Relaxed structures: Ia-3 Y2O3(110) on R3m RbIO3(11-20)

2 cells of Y2O3(110) on 6 of RbIO3(11-20), with [001] along [1-10-4]; the film is strained by +3.5% and +3.3% in the plane and −2.5% along its normal. The learned potential PET-MAD placed the film on the substrate, for up to three pairs of terminations. DFT then relaxed up to 6 Å on each side of the interface, with the rest of the substrate held and the rest of the film rigid, and the same atoms of each slab alone.

The strained slab of Ia-3 Y2O3(110) alone (120 O and 80 Y atoms), relaxed in r2SCAN+rVV10:
200
Lattice="8.9499 6.3239 0 -8.9103 12.6478 0 0 0 30.24" pbc="T T F"
O 3.347 10.867 6.745
O -5.583 14.029 6.745
O 6.057 8.245 6.835
O -2.872 11.407 6.834
O 3.557 5.921 6.918
Y 1.459 6.655 6.877
O -5.373 9.084 6.918
Y 1.479 16.141 6.877
Y 3.288 3.632 7.041
Y 7.668 6.777 7.033
O -0.486 7.817 7.014
Y -1.262 9.938 7.033
Y 3.308 13.118 7.041
O -0.467 17.303 7.014
O 1.111 4.598 7.102
O 1.13 14.084 7.103
O -3.529 6.372 7.177
Y 5.492 10.414 7.183
Y -3.438 13.576 7.182
O -3.509 15.857 7.177
O 0.171 1.362 8.3
O 0.191 10.848 8.3
Y 4.548 7.243 8.351
Y -4.382 10.405 8.351
O 2.249 7.883 8.463
O -6.681 11.045 8.463
O -1.705 4.673 8.601
Y -1.992 6.956 8.575
Y 2.417 10.19 8.632
Y -6.513 13.351 8.632
O -1.685 14.159 8.601
Y -1.973 16.442 8.575
O 6.591 6.158 8.757
O -2.339 9.319 8.757
Y 0.297 3.625 8.899
Y 0.317 13.111 8.899
O 2.582 2.966 8.997
O 4.612 9.569 8.988
O 2.601 12.452 8.997
O -4.318 12.73 8.988
O 3.832 6.34 10.318
Y 8.201 6.781 10.327
O -5.098 9.502 10.318
Y -0.729 9.943 10.327
O -3.416 6.341 10.352
O -3.396 15.827 10.352
Y -2.837 4.108 10.521
Y 1.612 7.221 10.534
O -0.651 7.59 10.459
Y -2.817 13.594 10.52
Y 1.632 16.706 10.534
O -0.631 17.075 10.459
O 1.175 4.975 10.556
O 1.194 14.461 10.556
O -0.912 2.744 10.683
Y 3.429 4.104 10.733
O 1.473 9.606 10.674
O -0.892 12.23 10.683
O -7.457 12.768 10.674
Y 3.449 13.589 10.733
O 4.808 9.348 12.015
O -4.122 12.51 12.015
O 6.914 6.453 12.09
Y -2.186 7.239 12.1
O -2.016 9.614 12.09
Y -2.167 16.725 12.1
O 2.302 2.778 12.234
O 2.322 12.264 12.234
Y 0.216 3.872 12.325
Y 4.692 7.032 12.324
Y -4.238 10.194 12.324
Y 0.235 13.357 12.325
O -1.868 4.963 12.417
O -1.848 14.449 12.417
Y 2.643 9.989 12.55
Y -6.287 13.15 12.55
O 4.578 4.719 12.634
O 2.472 7.612 12.559
O -4.352 7.881 12.634
O -6.458 10.774 12.559
Y 5.963 9.971 13.928
Y -2.967 13.133 13.928
O 1.343 4.973 13.98
O -1.047 7.622 13.984
O 1.363 14.459 13.98
O -1.027 17.108 13.984
O -0.76 2.776 14.092
Y 3.261 3.654 14.149
Y 7.77 6.838 14.15
Y -1.16 10 14.15
O -0.74 12.261 14.092
Y 3.281 13.139 14.149
O 1.11 9.635 14.208
O -7.82 12.797 14.208
O 5.567 7.741 14.317
O -3.363 10.903 14.317
O 3.878 10.884 14.318
O -5.052 14.046 14.318
Y 1.185 7.249 14.371
Y 1.205 16.735 14.371
Y 0.083 4.109 15.748
O 4.703 4.539 15.664
O -2.21 4.743 15.739
O -4.227 7.701 15.664
Y 0.103 13.595 15.748
O -2.19 14.229 15.739
O 2.792 7.864 15.885
O -6.138 11.026 15.885
Y -2.009 7.032 15.975
Y 2.464 10.197 15.975
Y -6.466 13.359 15.975
Y -1.989 16.518 15.975
O 2.117 3.042 16.066
O 2.137 12.528 16.066
O 7.12 6.16 16.209
Y 4.826 6.794 16.2
O -1.81 9.322 16.209
Y -4.104 9.956 16.2
O 0.207 6.365 16.286
O 0.227 15.851 16.286
O -0.657 3.163 17.632
Y 3.726 3.659 17.578
O 1.051 9.507 17.63
O -0.638 12.648 17.632
O -7.879 12.669 17.63
Y 3.746 13.144 17.578
O 3.821 10.755 17.741
O -5.11 13.917 17.741
Y -2.862 4.067 17.8
Y 1.648 7.254 17.8
Y -7.282 10.416 17.8
Y -2.842 13.553 17.8
O 5.672 8.126 17.858
O -3.258 11.288 17.858
O 3.569 5.931 17.968
O -2.973 6.444 17.967
Y 7.893 7.256 18.021
O -5.361 9.093 17.968
Y -1.037 10.418 18.021
O -2.953 15.93 17.967
O 0.322 6.211 19.304
O 0.342 15.696 19.304
O 2.441 3.296 19.376
Y 2.287 10.413 19.396
O 2.461 12.781 19.376
Y -6.643 13.575 19.396
O 6.789 5.938 19.548
O -2.141 9.1 19.548
Y 0.221 3.867 19.592
Y 4.704 7.035 19.612
Y -4.226 10.197 19.612
Y 0.24 13.353 19.592
O 2.622 8.141 19.69
O -6.308 11.303 19.69
Y -1.802 6.817 19.806
Y -1.782 16.303 19.806
O 0.088 1.56 19.939
O -1.994 4.458 19.866
O 0.108 11.046 19.939
O -1.974 13.944 19.866
Y 1.547 6.854 21.249
O 3.489 10.828 21.248
O -5.441 13.99 21.248
Y 1.567 16.34 21.249
O 3.702 5.965 21.345
O 5.825 8.147 21.316
O -5.228 9.127 21.345
O -3.105 11.309 21.316
Y 3.314 3.71 21.462
Y 3.334 13.195 21.462
O 1.118 4.58 21.562
O -3.316 6.466 21.553
Y 7.717 6.812 21.569
Y -1.213 9.974 21.569
O 1.138 14.066 21.562
O -3.297 15.951 21.553
O -0.599 7.713 21.651
O -0.58 17.199 21.651
Y 5.767 10.418 21.835
Y -3.163 13.58 21.835
O 0.248 1.459 22.907
O 2.344 8.001 22.915
O 0.268 10.945 22.907
O -6.586 11.162 22.915
Y 4.557 7.388 22.973
Y -4.373 10.55 22.973
Y -1.99 7.049 23.114
Y 2.567 10.223 23.119
Y -6.363 13.385 23.119
Y -1.971 16.535 23.114
O -1.473 4.828 23.194
O 6.299 5.973 23.246
O -2.631 9.135 23.246
O -1.453 14.313 23.194
Y 0.426 3.534 23.285
Y 0.446 13.02 23.285
O 2.556 3.032 23.427
O 2.576 12.518 23.427
O 4.618 9.521 23.5
O -4.312 12.683 23.5
